Relaxed structures: ZrB2 on CdS(10-10)

The contact is strained to fit the semiconductor's face, in one or more orientations, and the learned potential PET-MAD chose the terminations. DFT then relaxed each cell, with the semiconductor's middle held.

A periodic cell with two interfaces (B56Cd24S30Zr35), relaxed in r2SCAN:
145
Lattice="4.1703 6.7775 0 -4.1703 6.7775 0 -0.882 -4.3471 39.1392" pbc="T T T"
S 0 0.837 0.602
Cd 0 3.392 0.602
S 0 7.615 0.602
Cd 0 10.169 0.602
Cd 0 0.003 3.01
S 0 4.226 3.01
Cd 0 6.781 3.01
S 0 11.004 3.01
Cd -2.085 3.392 4.214
Cd 2.085 3.392 4.214
S -2.085 7.615 4.214
S 2.085 7.615 4.214
Cd -2.019 6.643 6.515
Cd 2.049 6.716 6.601
S -1.982 4.142 6.703
S 1.979 4.201 6.69
S -0.03 7.815 7.487
S 0.05 0.746 7.568
Cd -0.016 10.36 7.812
Cd 0.005 3.295 8.146
Cd 0.336 -0.079 9.874
Cd -0.343 7.619 9.902
S -1.23 5.019 10.422
S -1.768 1.929 10.534
S 1.251 2.66 10.469
S 1.786 5.81 10.528
S 0.002 10.647 10.468
Zr -2.41 3.576 12.323
Zr 0.566 4.535 12.327
Zr -1.211 9.371 12.344
Zr -0.033 1.628 12.369
Zr 3.531 5.494 12.39
Zr -1.822 6.473 12.361
Zr 1.185 7.44 12.409
B 0.564 0.021 14.15
B -1.227 0.337 14.139
B -1.823 1.964 14.148
B 1.157 2.926 14.136
B -0.63 3.246 14.12
B 2.347 4.206 14.119
B -1.23 4.862 14.131
B -3.012 5.18 14.126
B 1.747 5.822 14.149
B -0.038 6.143 14.12
B -0.63 7.768 14.146
B -2.414 8.085 14.128
B 0.563 9.058 14.125
B -0.031 10.671 14.142
Zr -0.63 -1.275 15.946
Zr -0.033 1.633 15.942
Zr -2.416 3.568 15.944
Zr 0.561 4.535 15.942
Zr -1.821 6.471 15.944
Zr 1.159 7.439 15.943
Zr -1.224 9.376 15.943
B 0.561 0.02 17.756
B -1.223 0.336 17.754
B -1.82 1.957 17.759
B 1.157 2.925 17.756
B -0.627 3.241 17.755
B 2.351 4.21 17.754
B -1.226 4.861 17.756
B -3.01 5.178 17.755
B 1.754 5.829 17.757
B -0.032 6.146 17.754
B -0.63 7.766 17.756
B -2.415 8.083 17.755
B 0.564 9.05 17.752
B -0.034 10.67 17.758
Zr -0.627 -1.275 19.57
Zr -0.033 1.629 19.57
Zr -2.415 3.567 19.57
Zr 0.563 4.535 19.571
Zr -1.82 6.471 19.571
Zr 1.158 7.439 19.57
Zr -1.224 9.375 19.57
B 0.563 0.021 21.384
B -1.223 0.337 21.385
B 1.756 1.305 21.388
B -1.821 1.957 21.384
B 1.158 2.925 21.382
B -0.628 3.242 21.386
B -4.205 3.894 21.384
B 2.352 4.21 21.385
B -1.225 4.861 21.383
B -3.011 5.178 21.387
B 1.753 5.83 21.385
B -0.031 6.146 21.386
B -0.629 7.766 21.382
B 0.564 9.051 21.384
Zr -0.629 -1.275 23.196
Zr -0.032 1.631 23.197
Zr -2.417 3.567 23.198
Zr 0.562 4.535 23.195
Zr -1.82 6.472 23.196
Zr 1.159 7.443 23.198
Zr -1.224 9.378 23.196
B 0.562 0.023 24.993
B -1.222 0.34 25.011
B 1.755 1.313 25.015
B -1.821 1.959 25.003
B -3.608 2.278 25.02
B 1.162 2.927 24.998
B -0.631 3.239 25.021
B -4.208 3.895 25.009
B 2.351 4.213 25.013
B -1.231 4.855 24.99
B -3.016 5.176 25.02
B 1.756 5.831 24.99
B -0.034 6.148 25.001
B -0.631 7.774 24.992
Zr 0.553 4.527 26.749
Zr -1.793 6.473 26.73
Zr -0.63 -1.271 26.78
Zr -0.018 1.625 26.795
Zr -2.412 3.569 26.811
Zr 1.159 7.438 26.769
Zr -1.217 9.386 26.815
S -1.191 4.844 28.611
S -0.575 7.74 28.604
S -1.727 1.697 28.668
S 1.195 2.904 28.67
S -4.207 4.053 28.718
Cd 0.851 -0.125 29.237
Cd 1.525 5.736 29.266
Cd -2.967 2.336 30.992
Cd 1.182 2.621 31.325
S 1.248 6.564 31.571
S 1.168 0.077 31.652
S -0.993 3.242 32.449
S 3.386 3.182 32.435
Cd -0.923 5.757 32.539
Cd -0.822 -1.093 32.625
S -0.882 -0.121 34.926
Cd -0.882 2.434 34.926
S -0.882 6.657 34.926
Cd -0.882 9.211 34.926
S -2.967 3.268 36.13
S 1.203 3.268 36.13
Cd -2.967 5.822 36.13
Cd 1.203 5.822 36.13
S -2.967 -0.121 38.537
S 1.203 -0.121 38.537
Cd -2.967 2.434 38.537
Cd 1.203 2.434 38.537

A periodic cell with two interfaces (B64Cd39S45Zr40), relaxed in r2SCAN:
188
Lattice="0 6.7775 0 -12.511 0 0 -1.3741 3.0295 38.8723" pbc="T T T"
S -12.511 0.837 0.602
S -8.341 0.837 0.602
S -4.17 0.837 0.602
Cd -12.511 3.392 0.602
Cd -8.341 3.392 0.602
Cd -4.17 3.392 0.602
S -12.511 4.226 3.01
S -8.341 4.226 3.01
S -4.17 4.226 3.01
Cd -12.511 6.781 3.01
Cd -8.341 6.781 3.01
Cd -4.17 6.781 3.01
S -10.426 0.837 4.214
S -6.255 0.837 4.214
S -2.085 0.837 4.214
Cd -10.426 3.392 4.214
Cd -6.255 3.392 4.214
Cd -2.085 3.392 4.214
Cd -2.21 6.736 6.543
S -6.236 4.144 6.646
Cd -10.304 6.738 6.611
Cd -6.202 6.686 6.553
S -10.412 4.199 6.655
S -2.11 4.194 6.656
S -12.514 0.793 7.598
S -8.241 0.825 7.792
Cd -12.509 3.342 7.803
S -4.202 0.748 7.919
Cd -4.171 3.305 7.925
Cd -8.33 3.375 7.942
Cd -6.352 0.904 9.674
Cd -1.222 6.826 9.655
S -6.357 5.108 10.04
S -12.651 3.513 10.424
S -9.263 3.417 10.46
S -3.474 3.416 10.489
S -9.562 6.847 11.112
Zr -7.943 1.826 12.135
Zr -4.829 1.817 12.146
Zr -11.122 1.911 12.084
Zr -1.725 1.86 12.099
Zr -11.123 5.02 12.086
Zr -7.926 5.078 12.075
Zr -4.852 5.09 12.091
Zr -1.731 5.076 12.081
B -12.663 6.849 13.058
B -6.397 6.844 13.127
B -9.542 6.851 13.119
B -3.29 6.851 13.08
B -6.385 3.447 13.16
B -12.696 3.461 13.25
B -9.559 3.476 13.217
B -3.271 3.47 13.245
B -11.119 6.851 13.942
B -1.721 6.851 13.922
B -11.121 3.463 14.04
B -7.971 3.465 14.014
B -4.835 3.464 14.03
B -7.958 6.843 13.965
B -4.844 6.846 13.966
B -1.727 3.462 14.054
Zr -12.676 1.76 14.934
Zr -9.542 1.767 14.92
Zr -6.403 1.763 14.94
Zr -3.279 1.755 14.938
Zr -12.675 5.166 14.929
Zr -9.544 5.158 14.927
Zr -6.402 5.157 14.938
Zr -3.279 5.17 14.939
B -11.107 3.462 15.908
B -7.976 3.461 15.899
B -4.847 3.461 15.912
B -1.721 3.46 15.918
B -7.981 6.849 15.876
B -4.844 6.847 15.9
B -1.72 6.85 15.899
B -11.099 6.852 15.874
B -12.669 3.463 16.805
B -9.54 3.462 16.795
B -6.411 3.463 16.803
B -3.284 3.461 16.809
B -9.541 6.85 16.783
B -6.407 6.85 16.791
B -3.284 6.85 16.805
B -12.672 6.851 16.788
Zr -11.104 1.764 17.726
Zr -7.973 1.763 17.726
Zr -4.848 1.764 17.745
Zr -1.725 1.765 17.746
Zr -11.105 5.16 17.727
Zr -7.973 5.159 17.724
Zr -4.848 5.158 17.744
Zr -1.724 5.159 17.746
B -12.664 3.462 18.666
B -9.54 3.462 18.655
B -6.415 3.461 18.666
B -3.284 3.462 18.677
B -12.664 6.85 18.672
B -6.417 6.849 18.68
B -9.539 6.851 18.665
B -3.284 6.85 18.689
B -11.094 3.462 19.548
B -7.983 3.462 19.544
B -4.846 3.462 19.575
B -1.724 3.462 19.574
B -11.1 6.852 19.567
B -7.978 6.852 19.574
B -4.844 6.85 19.598
B -1.73 6.85 19.588
Zr -9.539 1.749 20.53
Zr -12.657 1.764 20.523
Zr -6.424 1.758 20.537
Zr -12.656 5.159 20.521
Zr -9.538 5.175 20.529
Zr -6.425 5.165 20.534
Zr -3.284 1.773 20.554
Zr -3.284 5.149 20.553
B -11.087 3.461 21.411
B -7.991 3.462 21.401
B -4.863 3.462 21.468
B -1.704 3.462 21.468
B -4.864 6.849 21.515
B -1.703 6.847 21.489
B -11.103 6.851 21.528
B -7.982 6.85 21.55
B -12.62 3.466 22.228
B -9.535 3.463 22.223
B -6.458 3.465 22.224
B -3.28 6.846 22.349
B -12.671 6.852 22.349
B -3.282 3.461 22.386
B -6.43 6.85 22.422
B -9.538 6.852 22.418
Zr -4.903 1.835 23.33
Zr -1.657 1.828 23.322
Zr -4.901 5.088 23.33
Zr -1.646 5.091 23.336
Zr -11.102 1.848 23.359
Zr -8 1.901 23.362
Zr -7.999 5.026 23.36
Zr -11.099 5.084 23.361
S -3.28 6.85 24.37
S -9.584 3.456 25.011
S -6.098 3.464 25.042
S -13.098 3.412 25.13
Cd -11.983 6.802 25.772
S -5.57 7.125 27.182
S -9.795 7.189 27.447
Cd -5.602 2.831 27.548
Cd -9.694 2.944 27.57
Cd -1.291 2.947 27.616
S -1.275 7.183 27.599
Cd -7.589 6.43 28.526
Cd -3.573 6.4 28.521
S -3.473 3.821 28.55
S -7.618 3.861 28.69
S -11.74 3.887 28.757
Cd -11.711 6.441 28.96
Cd -3.477 3.015 30.988
S -7.609 7.242 30.984
S -3.487 7.235 30.964
Cd -7.612 3.012 31.077
Cd -11.794 3.054 31.146
S -11.796 7.292 31.286
S -1.425 3.863 32.248
Cd -5.547 6.431 32.238
S -9.678 3.875 32.278
S -5.522 3.868 32.25
Cd -9.624 6.417 32.273
Cd -1.464 6.411 32.261
Cd -9.715 3.033 34.659
Cd -5.544 3.033 34.659
Cd -1.374 3.033 34.659
S -9.715 7.256 34.659
S -5.544 7.256 34.659
S -1.374 7.256 34.659
S -11.8 3.867 35.863
S -7.63 3.867 35.863
S -3.459 3.867 35.863
Cd -11.8 6.421 35.863
Cd -7.63 6.421 35.863
Cd -3.459 6.421 35.863
Cd -11.8 3.033 38.27
Cd -7.63 3.033 38.27
Cd -3.459 3.033 38.27
S -11.8 7.256 38.27
S -7.63 7.256 38.27
S -3.459 7.256 38.27
